Relaxed structures: Fm-3m Cs2PbCl6(111) on I41/amd ThSiO4(100)

2 cells of Cs2PbCl6(111) on 2 of ThSiO4(100), with [10-1] along [010]; the film is strained by −0.4% and −2.9% in the plane and +1.2% along its normal. The learned potential PET-MAD placed the film on the substrate, for up to three pairs of terminations. DFT then relaxed up to 6 Å on each side of the interface, with the rest of the substrate held and the rest of the film rigid, and the same atoms of each slab alone.

The interface (48 Cl, 16 Cs, 96 O, 8 Pb, 24 Si and 24 Th atoms), relaxed in r2SCAN+rVV10:
216
Lattice="0 7.1245 0 -12.6614 0 0 0 0 57.6" pbc="T T F"
O -7.477 3.557 7.035
O -1.147 3.557 7.035
O -6.775 7.122 7.032
O -0.444 7.122 7.032
O -9.014 1.237 8.133
O -2.684 1.237 8.133
O -11.563 2.316 8.129
O -5.233 2.316 8.129
Si -12.649 3.557 8.146
Si -6.319 3.557 8.146
O -11.565 4.799 8.126
O -5.234 4.799 8.126
O -9.013 5.877 8.128
O -2.683 5.877 8.128
Si -7.93 7.12 8.147
Si -1.599 7.12 8.147
Th -9.38 3.558 8.228
Th -3.05 3.558 8.228
Th -11.2 7.118 8.229
Th -4.869 7.118 8.229
O -7.302 3.561 9.502
O -0.971 3.561 9.502
O -6.94 7.122 9.499
O -0.61 7.122 9.499
O -10.009 3.563 10.483
O -3.679 3.563 10.483
O -10.567 7.12 10.484
O -4.236 7.12 10.484
Si -11.069 3.56 11.739
Si -4.738 3.56 11.739
Si -9.507 7.119 11.738
Si -3.176 7.119 11.738
O -8.467 1.256 11.752
O -2.136 1.256 11.752
O -12.108 2.298 11.753
O -5.777 2.298 11.753
Th -7.896 3.557 11.755
Th -1.565 3.557 11.755
O -12.109 4.82 11.755
O -5.778 4.82 11.755
O -8.466 5.859 11.754
O -2.135 5.859 11.754
Th -6.349 7.122 11.754
Th -0.019 7.122 11.754
O -10.54 0 13.004
O -4.21 0 13.004
O -10.035 3.562 13.004
O -3.704 3.562 13.004
O -6.869 0 14.045
O -0.539 0 14.045
O -7.375 3.562 14.045
O -1.044 3.562 14.045
Th -11.079 0 15.306
Si -7.913 0 15.306
Th -4.748 0 15.306
Si -1.583 0 15.306
O -8.957 1.261 15.306
O -2.627 1.261 15.306
O -11.617 2.302 15.306
O -5.287 2.302 15.306
Th -9.496 3.562 15.306
Si -6.331 3.562 15.306
Th -3.165 3.562 15.306
Si 0 3.562 15.306
O -11.617 4.823 15.306
O -5.287 4.823 15.306
O -8.957 5.864 15.306
O -2.627 5.864 15.306
O -6.869 0 16.567
O -0.539 0 16.567
O -7.375 3.562 16.567
O -1.044 3.562 16.567
O -10.54 0 17.608
O -4.21 0 17.608
O -10.035 3.562 17.608
O -3.704 3.562 17.608
Si -9.496 0 18.868
Th -6.331 0 18.868
Si -3.165 0 18.868
Th 0 0 18.868
O -8.452 1.261 18.868
O -2.121 1.261 18.868
O -12.123 2.302 18.868
O -5.792 2.302 18.868
Si -11.079 3.562 18.868
Th -7.913 3.562 18.868
Si -4.748 3.562 18.868
Th -1.583 3.562 18.868
O -12.123 4.823 18.868
O -5.792 4.823 18.868
O -8.452 5.864 18.868
O -2.121 5.864 18.868
O -10.54 0 20.129
O -4.21 0 20.129
O -10.035 3.562 20.129
O -3.704 3.562 20.129
O -6.869 0 21.17
O -0.539 0 21.17
O -7.375 3.562 21.17
O -1.044 3.562 21.17
Th -11.066 0.001 22.418
Si -7.9 0.001 22.443
O -8.942 1.263 22.428
O -2.612 1.26 22.435
O -11.632 2.301 22.431
O -5.3 2.301 22.434
Th -9.508 3.562 22.421
Si -6.344 3.561 22.443
Th -3.177 3.562 22.421
Si -0.013 3.563 22.443
O -11.63 4.823 22.434
O -5.302 4.823 22.431
O -8.943 5.864 22.435
O -2.611 5.861 22.428
Th -4.736 7.123 22.418
Si -1.569 7.123 22.443
O -6.846 0.004 23.704
O -7.396 3.561 23.707
O -1.065 3.563 23.707
O -0.515 7.119 23.704
O -10.475 0.022 24.68
O -10.098 3.55 24.687
O -3.767 3.573 24.687
O -4.144 7.101 24.68
Th -12.561 0.012 25.986
Si -3.139 0.008 25.994
O -2.064 1.253 26.002
O -5.846 2.312 26.041
Si -11.098 3.569 26.003
Th -8.007 3.556 25.992
Si -4.767 3.554 26.004
Th -1.677 3.566 25.992
O -12.177 4.811 26.041
O -8.394 5.87 26.002
Si -9.47 7.115 25.994
Th -6.23 7.11 25.986
O -8.403 1.24 26.057
O -12.162 2.317 26.051
O -5.831 4.805 26.052
O -2.073 5.882 26.057
O -4.257 0.064 27.149
O -10.588 7.059 27.148
O -3.646 3.506 27.157
O -9.976 3.617 27.156
Cl -0.851 0.022 29.101
Cl -7.182 7.101 29.101
Cl -7.241 3.562 29.185
Cl -0.91 3.561 29.182
Cs -4.108 1.795 29.458
Cs -10.438 5.329 29.457
Cl -10.374 1.795 29.593
Cl -4.044 5.328 29.593
Pb -12.535 1.767 30.761
Pb -6.204 5.356 30.761
Cl -2.001 1.746 32.145
Cl -8.331 5.378 32.146
Cl -5.345 0.033 32.341
Cl -11.676 7.092 32.342
Cs -8.437 1.8 32.422
Cl -11.688 3.569 32.35
Cl -5.357 3.556 32.352
Cs -2.107 5.32 32.422
Cl -9.495 0.005 35.395
Cl -6.383 1.79 35.396
Cs 0 1.788 35.351
Cl -9.477 3.557 35.386
Cl -3.165 3.568 35.395
Cs -6.331 5.35 35.351
Cl -0.052 5.353 35.396
Cl -3.147 7.119 35.386
Pb -8.451 1.785 36.876
Pb -2.12 5.347 36.876
Cl -7.422 0.013 38.365
Cl -10.516 1.772 38.359
Cs -4.244 1.778 38.405
Cl -7.405 3.561 38.358
Cl -1.091 3.576 38.365
Cs -10.574 5.34 38.405
Cl -4.185 5.334 38.359
Cl -1.075 7.123 38.358
Cs -8.441 1.788 41.415
Cs -2.11 5.35 41.415
Cl -5.275 0.005 41.46
Cl -2.162 1.79 41.461
Cl -11.606 3.568 41.46
Cl -5.257 3.557 41.45
Cl -8.493 5.353 41.461
Cl -11.588 7.119 41.45
Pb -4.231 1.785 42.941
Pb -10.561 5.347 42.941
Cl -3.201 0.013 44.43
Cl -6.296 1.772 44.424
Cl -9.532 3.576 44.43
Cl -3.185 3.561 44.423
Cl -12.626 5.334 44.424
Cl -9.516 7.123 44.423
Cs -0.023 1.778 44.469
Cs -6.354 5.34 44.469
Cl -7.393 -0.001 47.539
Cl -1.06 0.004 47.549
Cs -4.23 1.786 47.462
Cl -7.391 3.566 47.549
Cl -1.063 3.562 47.539
Cs -10.561 5.348 47.462
Cl -10.627 1.787 47.553
Cl -4.297 5.349 47.553
Pb -0.035 1.787 49.045
Pb -6.366 5.35 49.045
Cl -5.323 0.019 50.497
Cs -8.491 1.782 50.472
Cl -2.124 1.782 50.494
Cl -11.653 3.581 50.497
Cl -5.317 3.559 50.499
Cl -8.454 5.345 50.494
Cs -2.161 5.344 50.472
Cl -11.648 7.121 50.499

The strained slab of Fm-3m Cs2PbCl6(111) alone (48 Cl, 16 Cs and 8 Pb atoms), relaxed in r2SCAN+rVV10:
72
Lattice="0 7.1245 0 -12.6614 0 0 0 0 34.56" pbc="T T F"
Cl -7.348 0.024 6.715
Cl -10.532 1.781 6.726
Cl -7.348 3.541 6.713
Cl -1.016 3.587 6.715
Cl -4.201 5.344 6.726
Cl -1.018 7.103 6.713
Cs -4.171 1.781 6.77
Cs -10.5 5.343 6.769
Pb -12.636 1.781 8.148
Pb -6.306 5.343 8.148
Cl -11.611 0.004 9.66
Cs -8.442 1.779 9.746
Cl -2.045 1.781 9.652
Cl -11.61 3.557 9.661
Cl -5.28 3.566 9.66
Cl -8.376 5.343 9.651
Cs -2.112 5.342 9.745
Cl -5.28 7.12 9.661
Cs 0.001 1.782 12.724
Cs -6.33 5.345 12.724
Cl -9.495 0 12.768
Cl -6.382 1.785 12.769
Cl -9.477 3.552 12.759
Cl -3.164 3.563 12.768
Cl -0.051 5.348 12.769
Cl -3.146 7.114 12.759
Pb -8.451 1.78 14.249
Pb -2.12 5.342 14.249
Cl -7.421 0.008 15.738
Cl -10.515 1.767 15.732
Cl -7.405 3.556 15.731
Cl -1.09 3.571 15.738
Cl -4.185 5.329 15.732
Cl -1.074 7.118 15.731
Cs -4.243 1.773 15.778
Cs -10.574 5.335 15.778
Cl -5.274 0 18.832
Cs -8.44 1.782 18.788
Cl -2.162 1.785 18.833
Cl -11.605 3.563 18.832
Cl -5.256 3.552 18.823
Cl -8.492 5.348 18.833
Cs -2.11 5.345 18.788
Cl -11.587 7.114 18.823
Pb -4.23 1.78 20.314
Pb -10.561 5.342 20.314
Cl -3.201 0.008 21.802
Cl -6.295 1.767 21.796
Cs -0.022 1.773 21.842
Cl -9.531 3.571 21.802
Cl -3.184 3.556 21.795
Cl -12.626 5.329 21.796
Cs -6.353 5.335 21.842
Cl -9.515 7.118 21.795
Cs -4.23 1.781 24.835
Cs -10.56 5.343 24.835
Cl -10.627 1.782 24.926
Cl -7.39 3.561 24.921
Cl -1.062 3.557 24.912
Cl -4.296 5.344 24.926
Cl -7.393 7.119 24.912
Cl -1.059 7.123 24.921
Pb -0.035 1.782 26.418
Pb -6.366 5.345 26.418
Cs -8.491 1.777 27.845
Cs -2.16 5.339 27.845
Cl -5.322 0.014 27.87
Cl -2.123 1.777 27.867
Cl -11.653 3.576 27.87
Cl -5.317 3.554 27.872
Cl -8.454 5.34 27.867
Cl -11.647 7.116 27.872
